Relaxed structures: In(101) on Hf-ended SrHfO3(101) (orthorhombic perovskite structure)

The metal film is strained to fit the substrate, and the learned potential PET-MAD placed it. DFT then relaxed the substrate's upper half and the film's two nearest planes, with the rest of the film rigid.

The strained film alone (56 In atoms), relaxed in r2SCAN+rVV10:
56
Lattice="8.1563 0 0 0 16.2785 0 0 0 32.2799" pbc="T T F"
In 1.912 11.19 18.522
In 0.684 1.772 18.569
In 3.019 4.147 18.603
In 0.092 5.177 18.609
In 5.405 6.432 18.61
In 7.744 8.781 18.576
In 4.234 13.467 18.646
In 6.533 15.774 18.577
In 3.538 0.546 18.667
In 5.853 2.853 18.68
In 2.419 7.511 18.665
In 4.724 9.839 18.678
In 7.065 12.202 18.67
In 1.258 14.502 18.691
In 5.372 0.978 21.287
In 2.525 2.277 21.257
In 7.716 3.303 21.275
In 4.852 4.58 21.258
In 1.892 5.646 21.276
In 7.204 6.884 21.251
In 4.242 7.951 21.276
In 1.378 9.243 21.258
In 6.582 10.3 21.277
In 3.692 11.541 21.258
In 0.74 12.605 21.283
In 6.017 13.88 21.285
In 3.045 14.952 21.302
In 0.176 16.213 21.257
In 1.948 0.221 23.845
In 7.192 1.384 23.845
In 4.279 2.547 23.845
In 1.366 3.709 23.845
In 6.609 4.872 23.845
In 3.696 6.035 23.845
In 0.783 7.198 23.845
In 6.026 8.36 23.845
In 3.113 9.523 23.845
In 0.2 10.686 23.845
In 5.444 11.849 23.845
In 2.531 13.011 23.845
In 7.774 14.174 23.845
In 4.861 15.337 23.845
In 3.753 0.797 26.544
In 0.84 1.96 26.544
In 6.083 3.123 26.544
In 3.17 4.285 26.544
In 0.257 5.448 26.544
In 5.5 6.611 26.544
In 2.587 7.774 26.544
In 7.831 8.936 26.544
In 4.918 10.099 26.544
In 2.005 11.262 26.544
In 7.248 12.425 26.544
In 4.335 13.587 26.544
In 1.422 14.75 26.544
In 6.665 15.913 26.544

The substrate's slab alone (24 Hf, 72 O and 24 Sr atoms), relaxed in r2SCAN+rVV10:
120
Lattice="8.1563 0 0 0 16.2785 0 0 0 32.2799" pbc="T T F"
O 6.045 0.331 5.519
O 6.045 3.737 5.519
O 2.281 4.416 5.5
O 2.281 7.792 5.5
O 6.045 8.47 5.519
O 6.045 11.877 5.519
O 2.281 12.555 5.5
O 2.281 15.931 5.5
Sr 0.369 6.104 5.574
Sr 4.061 6.103 5.59
Sr 0.369 14.243 5.574
Sr 4.061 14.243 5.59
Sr 4.154 2.034 5.717
Sr 7.92 2.034 5.688
Sr 4.154 10.173 5.717
Sr 7.92 10.174 5.688
O 1.788 2.034 7.154
O 1.788 10.174 7.154
O 0.062 4.441 7.348
O 0.062 7.766 7.348
O 0.062 12.58 7.348
O 0.062 15.906 7.348
O 5.749 6.104 7.35
O 5.749 14.243 7.35
Hf 2.1 0.021 7.498
Hf 2.1 4.048 7.498
Hf 6.171 4.082 7.513
Hf 6.171 8.126 7.513
Hf 2.1 8.16 7.498
Hf 2.1 12.187 7.498
Hf 6.171 12.221 7.513
Hf 6.171 16.265 7.513
O 4.136 0.376 7.739
O 4.136 3.692 7.739
O 4.136 8.515 7.739
O 4.136 11.832 7.739
O 6.572 2.034 7.791
O 2.399 6.104 7.832
O 6.572 10.174 7.791
O 2.399 14.243 7.832
Sr 0.141 6.104 9.475
Sr 4.247 6.104 9.549
Sr 0.141 14.243 9.475
Sr 4.247 14.243 9.549
O 1.866 0.301 9.585
O 1.866 3.768 9.585
O 6.409 4.384 9.592
O 6.409 7.823 9.592
O 1.866 8.44 9.585
O 1.866 11.907 9.585
O 6.409 12.524 9.592
O 6.409 15.963 9.592
Sr 4.013 2.034 9.701
Sr 8.139 2.034 9.743
Sr 4.013 10.174 9.701
Sr 8.139 10.174 9.743
O 5.948 2.036 11.267
O 5.948 10.175 11.267
O 4.13 4.355 11.391
O 1.767 6.105 11.365
O 4.131 7.855 11.391
O 4.13 12.495 11.391
O 1.767 14.244 11.365
O 4.131 15.994 11.391
Hf 2.083 4.077 11.612
Hf 6.18 4.075 11.605
Hf 2.083 8.133 11.612
Hf 6.18 8.135 11.605
Hf 2.083 12.216 11.612
Hf 6.18 12.214 11.605
Hf 2.083 16.272 11.612
Hf 6.18 16.275 11.605
O 0.053 0.31 11.861
O 2.427 2.035 11.9
O 0.053 3.762 11.862
O 0.053 8.449 11.861
O 2.427 10.174 11.9
O 0.053 11.901 11.862
O 6.386 6.105 12.009
O 6.386 14.245 12.009
O 5.927 0.316 13.66
O 5.925 3.76 13.66
O 2.293 4.415 13.673
Sr 4.247 6.105 13.677
O 2.293 7.794 13.673
O 5.927 8.455 13.66
O 5.925 11.899 13.66
O 2.293 12.554 13.673
Sr 4.247 14.244 13.677
O 2.293 15.933 13.673
Sr 0.015 2.036 13.838
Sr 0.102 6.106 13.753
Sr 0.015 10.175 13.838
Sr 0.102 14.245 13.753
Sr 4.054 2.037 13.876
Sr 4.054 10.176 13.876
O 2.031 2.036 15.449
O 0.045 4.113 15.396
O 6.15 6.107 15.4
O 0.045 8.1 15.396
O 2.031 10.175 15.449
O 0.045 12.252 15.396
O 6.15 14.246 15.4
O 0.045 16.239 15.396
Hf 6.146 0.037 15.587
Hf 6.145 4.037 15.588
Hf 2.103 4.135 15.609
Hf 2.103 8.076 15.608
Hf 6.146 8.176 15.587
Hf 6.145 12.176 15.588
Hf 2.103 12.274 15.609
Hf 2.103 16.215 15.608
O 4.123 0.05 15.78
O 4.123 4.024 15.781
O 4.123 8.189 15.78
O 4.123 12.163 15.781
O 6.285 2.037 15.915
O 6.285 10.176 15.915
O 2.033 6.106 16.038
O 2.033 14.245 16.038

The strained film alone (56 In atoms), relaxed in r2SCAN+rVV10:
56
Lattice="8.1563 0 0 0 16.2785 0 0 0 32.2799" pbc="T T F"
In 1.03 0.734 18.346
In 6.273 1.897 18.346
In 3.36 3.059 18.346
In 0.447 4.222 18.346
In 5.691 5.385 18.346
In 2.778 6.548 18.346
In 8.021 7.71 18.346
In 5.108 8.873 18.346
In 2.195 10.036 18.346
In 7.438 11.199 18.346
In 4.525 12.361 18.346
In 1.612 13.524 18.346
In 6.856 14.687 18.346
In 3.943 15.85 18.346
In 5.792 0.112 21.003
In 2.879 1.275 21.003
In 8.122 2.437 21.003
In 5.209 3.6 21.003
In 2.296 4.763 21.003
In 7.539 5.925 21.003
In 4.626 7.088 21.003
In 1.713 8.251 21.003
In 6.957 9.414 21.003
In 4.044 10.577 21.003
In 1.131 11.739 21.003
In 6.374 12.902 21.003
In 3.461 14.065 21.003
In 0.548 15.228 21.003
In 7.509 0.689 23.583
In 4.596 1.851 23.583
In 1.683 3.014 23.583
In 6.926 4.177 23.583
In 4.014 5.34 23.583
In 1.101 6.502 23.583
In 6.344 7.665 23.583
In 3.431 8.828 23.583
In 0.518 9.991 23.583
In 5.761 11.153 23.583
In 2.848 12.316 23.583
In 8.092 13.479 23.583
In 5.179 14.642 23.583
In 2.266 15.804 23.583
In 4.07 0.102 26.282
In 1.157 1.264 26.282
In 6.401 2.427 26.282
In 3.488 3.59 26.282
In 0.575 4.753 26.282
In 5.818 5.915 26.282
In 2.905 7.078 26.282
In 8.148 8.241 26.282
In 5.235 9.404 26.282
In 2.322 10.566 26.282
In 7.566 11.729 26.282
In 4.653 12.892 26.282
In 1.74 14.055 26.282
In 6.983 15.217 26.282
